Relaxed structures from a DFT study of an interstitial N2 molecule in amorphous InGaZnO4 (cooled at 3 K/ps)

They can include metastable forms and reference structures, such as a clean host or a free molecule. Learned potentials proposed many of the starting structures, and made any amorphous part.

A periodic cell (Ga24In24N2O96Zn24), relaxed in r2SCAN:
170
Lattice="12.8984 0 0 0 12.8984 0 0 0 12.8984" pbc="T T T"
O 9.69 11.94 0.145
Zn 3.359 6.54 0.248
O 1.465 2.916 0.27
Ga 7.856 12.181 0.324
O 11.355 1.378 0.381
O 4.695 2.249 0.427
O 7.71 4.275 0.361
Zn 7.993 6.336 0.417
O 12.665 7.083 0.363
O 11.553 4.041 0.614
O 5.847 12.233 0.615
Ga 10.933 7.648 0.818
O 7.855 1.031 1.038
O 9.725 6.363 1.1
Zn 5.858 4.765 1.232
O 4.865 9.466 1.337
Ga 0.928 12.222 1.326
O 7.644 10.606 1.42
O 6.421 6.795 1.472
Zn 10.609 0.005 1.615
In 12.751 2.433 1.564
O 3.952 5.056 1.556
O 12.111 11.593 1.608
In 3.124 3.102 1.66
O 2.66 7.648 1.683
In 8.42 2.841 1.833
In 5.818 1.11 1.859
O 0.997 5.152 1.857
O 2.384 11.346 1.979
Zn 3.062 9.508 2.114
Zn 10.814 5.022 2.151
O 10.748 8.916 2.154
Ga 5.938 10.641 2.17
In 0.695 7.255 2.336
Zn 9.032 9.787 2.328
O 0.877 0.83 2.425
O 6.491 3.145 2.625
O 3.982 1.51 2.896
Zn 3.477 6.369 2.996
O 10.193 1.22 3.146
O 9.499 3.956 3.145
O 11.713 6.526 3.078
Zn 3.357 12.538 3.088
O 0.581 9.158 3.224
O 5.299 12.078 3.157
O 12.2 3.493 3.291
In 11.798 10.403 3.28
In 6.719 7.547 3.384
O 2.094 3.272 3.53
Ga 0.822 4.581 3.663
O 8.751 8.322 3.731
O 9.789 11.178 3.696
O 6.253 9.558 3.801
O 7.151 0.932 3.897
Ga 10.495 7.568 3.96
O 1.762 6.246 4.067
Zn 8.91 0.062 4.175
O 4.776 6.934 4.24
O 3.288 9.585 4.151
Zn 0.732 0.327 4.259
Ga 11.048 2.442 4.269
Ga 6.363 2.596 4.487
O 7.137 5.832 4.509
In 3.378 2.259 4.839
O 4.895 3.766 4.761
Ga 6.057 12.514 4.83
O 2.571 0.144 4.94
O 12.809 11.47 4.88
In 8.785 4.757 4.983
Ga 4.872 9.644 5.036
In 1.441 9.757 5.006
Ga 5.427 5.478 5.137
O 11.067 9.015 5.106
O 12.383 1.438 5.312
In 8.997 9.927 5.293
O 10.185 6.31 5.367
O 7.614 11.608 5.432
O 5.276 1.231 5.637
O 10.402 3.446 5.702
O 0.281 4.814 5.682
O 7.511 3.23 5.807
O 4.865 11.389 5.789
Ga 1.373 6.37 5.855
O 9.578 0.593 6.064
O 0.672 8.069 6.168
In 11.468 12.52 6.202
Zn 0.547 2.807 6.405
Zn 11.374 5.053 6.377
Ga 3.275 12.105 6.392
O 2.44 2.891 6.565
O 8.094 8.564 6.557
O 5.247 8.74 6.587
Zn 9.128 2.33 6.695
Ga 11.932 8.757 6.758
O 2.186 10.646 6.792
Zn 9.166 7.082 6.946
O 5.346 5.524 6.979
O 2.747 6.18 6.99
O 10.146 10.941 6.994
In 8.286 12.226 7.313
O 8.561 5.343 7.38
Ga 5.237 1.279 7.537
Ga 6.753 8.987 7.701
O 3.682 0.296 7.818
In 3.384 4.246 7.838
In 6.792 4.192 7.765
In 4.331 7.28 7.78
O 10.804 7.792 7.801
O 6.849 0.656 8.143
O 12.492 2.606 8.089
O 5.089 3.003 8.13
O 12.141 12.572 8.14
O 12.662 9.788 8.15
O 8.554 2.88 8.407
O 11.395 5.121 8.399
Ga 1.608 9.915 8.405
O 7.393 10.559 8.406
N 4.526 10.503 8.539
O 1.527 4.673 8.875
O 6.015 7.856 8.954
O 2.658 8.389 9.038
In 11.034 10.993 9.027
N 5.129 11.267 9.038
Ga 12.545 1.111 9.164
Ga 12.766 4.05 9.17
In 9.281 4.7 9.32
Ga 11.376 6.836 9.252
O 9.13 12.531 9.31
O 4.005 5.743 9.46
Zn 2.885 0.003 9.574
In 8.071 1.415 9.82
In 1.947 6.485 9.768
O 2.208 11 9.786
O 7.183 4.927 9.872
O 1.277 0.979 9.96
Ga 8.092 11.091 10.014
O 0.018 7.255 10.089
O 9.867 6.509 10.224
O 9.47 9.936 10.319
O 11.313 1.357 10.503
In 5.912 6.548 10.59
O 3.336 2.737 10.82
O 4.267 0.121 11.045
O 6.518 2.169 11.022
O 9.02 3.234 10.987
O 12.406 4.115 10.954
In 3.312 9.251 11.003
O 11.911 11.251 10.95
Zn 9.116 8.089 11.056
Zn 3.725 4.545 11.16
Zn 0.976 11.189 11.305
O 7.259 12.007 11.352
Ga 4.755 1.847 11.537
Ga 7.129 3.869 11.51
O 5.127 10.051 11.45
Zn 1.726 1.81 11.608
Zn 12.839 8.326 11.732
In 10.878 2.931 11.844
O 2.173 5.702 11.762
O 4.356 7.529 11.781
O 7.392 7.59 11.846
Ga 5.387 11.782 11.79
Zn 11.895 0.104 11.883
O 5.504 4.867 11.936
O 1.484 9.414 11.958
O 10.804 8.617 12.139
Zn 10.476 10.5 12.122
O 0.972 12.771 12.462
In 0.426 5.004 12.731
Zn 5.793 8.459 12.895

A periodic cell (Ga24In24N2O96Zn24), relaxed in HSE06:
170
Lattice="12.8984 0 0 0 12.8984 0 0 0 12.8984" pbc="T T T"
Zn 3.317 6.568 0.236
O 9.685 11.935 0.174
O 1.472 2.912 0.291
O 7.671 4.299 0.335
Ga 7.856 12.183 0.344
O 11.359 1.39 0.379
O 4.703 2.244 0.43
Zn 7.985 6.371 0.402
O 12.658 7.09 0.37
O 11.566 4.035 0.596
O 5.846 12.246 0.626
Ga 10.932 7.667 0.83
O 9.725 6.374 1.05
O 7.855 1.038 1.06
Zn 5.82 4.829 1.159
O 4.86 9.486 1.333
Ga 0.922 12.223 1.348
O 7.637 10.618 1.443
O 3.926 5.058 1.531
O 6.428 6.811 1.474
Zn 10.626 0.016 1.618
In 12.751 2.432 1.558
O 12.114 11.586 1.633
In 3.138 3.098 1.652
O 2.635 7.653 1.69
In 8.354 2.884 1.783
In 5.814 1.107 1.866
O 0.969 5.166 1.857
O 2.368 11.345 2.011
Zn 10.8 5.03 2.109
Zn 3.068 9.508 2.127
O 10.73 8.929 2.163
Ga 5.936 10.638 2.184
In 0.675 7.257 2.345
O 0.852 0.832 2.438
Zn 9.017 9.804 2.371
O 6.473 3.113 2.639
O 3.979 1.507 2.886
Zn 3.455 6.362 2.989
O 11.677 6.543 3.048
O 9.474 3.958 3.068
Zn 3.367 12.534 3.101
O 10.269 1.159 3.209
O 5.309 12.078 3.167
O 12.215 3.47 3.294
O 0.552 9.145 3.253
In 11.786 10.4 3.291
In 6.713 7.538 3.387
O 2.123 3.294 3.517
Ga 0.825 4.571 3.652
O 9.789 11.157 3.742
O 8.738 8.324 3.751
O 6.228 9.537 3.797
O 7.169 0.911 3.927
Ga 10.478 7.571 3.965
O 1.739 6.239 4.062
Zn 8.931 0.062 4.204
O 4.785 6.894 4.214
O 3.277 9.567 4.171
Zn 0.729 0.307 4.27
Ga 11.111 2.392 4.294
Ga 6.372 2.572 4.495
O 7.153 5.836 4.513
In 3.388 2.265 4.822
O 4.913 3.749 4.773
Ga 6.07 12.503 4.841
O 2.573 0.154 4.944
In 8.796 4.73 4.908
O 12.791 11.459 4.896
Ga 4.865 9.645 5.043
In 1.435 9.751 5.01
Ga 5.444 5.461 5.126
O 11.058 8.996 5.127
O 10.169 6.28 5.342
In 9.01 9.924 5.33
O 12.415 1.423 5.357
O 7.612 11.588 5.468
O 5.277 1.224 5.633
O 10.398 3.432 5.661
O 0.277 4.815 5.688
O 7.527 3.245 5.788
O 4.854 11.388 5.78
Ga 1.373 6.362 5.851
O 9.586 0.582 6.105
O 0.683 8.064 6.169
In 11.469 12.511 6.224
Zn 0.581 2.813 6.427
Zn 11.358 5.034 6.374
Ga 3.273 12.112 6.39
O 2.473 2.904 6.55
O 8.109 8.571 6.591
O 5.249 8.744 6.593
Zn 9.128 2.341 6.684
Ga 11.944 8.737 6.761
O 2.176 10.655 6.786
Zn 9.165 7.063 6.921
O 5.359 5.53 6.967
O 2.769 6.18 6.96
O 10.148 10.947 7.025
In 8.283 12.224 7.333
O 8.569 5.338 7.4
Ga 5.233 1.293 7.527
In 6.805 4.207 7.746
Ga 6.754 8.992 7.711
O 3.689 0.298 7.815
In 3.398 4.263 7.814
In 4.338 7.275 7.765
O 10.83 7.741 7.775
O 6.844 0.667 8.128
O 12.537 2.599 8.11
O 5.101 3.022 8.107
O 12.662 9.779 8.147
O 12.133 12.57 8.155
O 8.549 2.893 8.401
O 11.393 5.091 8.409
Ga 1.607 9.916 8.395
O 7.393 10.558 8.428
N 4.527 10.514 8.538
O 1.532 4.694 8.85
O 6.002 7.853 8.948
O 2.649 8.387 9.029
In 11.049 10.983 9.033
N 5.129 11.271 9.036
Ga 12.564 1.103 9.173
Ga 12.783 4.052 9.178
Ga 11.38 6.81 9.242
In 9.27 4.71 9.324
O 9.096 12.562 9.329
O 3.994 5.752 9.442
Zn 2.898 12.896 9.576
In 8.05 1.441 9.79
In 1.944 6.489 9.758
O 2.207 10.992 9.777
O 7.176 4.939 9.866
O 1.285 0.954 9.983
Ga 8.101 11.103 10.026
O 0.016 7.24 10.078
O 9.869 6.514 10.211
O 9.489 9.955 10.309
O 11.343 1.368 10.51
In 5.905 6.561 10.583
O 3.347 2.733 10.838
O 11.913 11.263 10.947
O 4.287 0.124 11.05
O 6.528 2.177 11.018
O 9.037 3.257 10.981
O 12.432 4.109 10.959
In 3.294 9.248 10.98
Zn 3.71 4.551 11.136
Zn 9.131 8.096 11.051
Zn 0.977 11.186 11.305
O 7.257 11.956 11.389
Ga 4.768 1.846 11.545
Ga 7.122 3.885 11.484
O 5.082 10.061 11.456
Zn 1.743 1.806 11.621
O 2.157 5.707 11.748
Zn 12.829 8.308 11.726
In 10.892 2.935 11.83
O 4.34 7.535 11.765
O 7.381 7.609 11.823
Ga 5.386 11.779 11.81
Zn 11.918 0.116 11.887
O 5.491 4.881 11.904
O 1.477 9.401 11.927
Zn 10.483 10.518 12.119
O 10.799 8.631 12.15
O 0.977 12.754 12.483
In 0.425 5.01 12.736
Zn 5.768 8.498 12.86
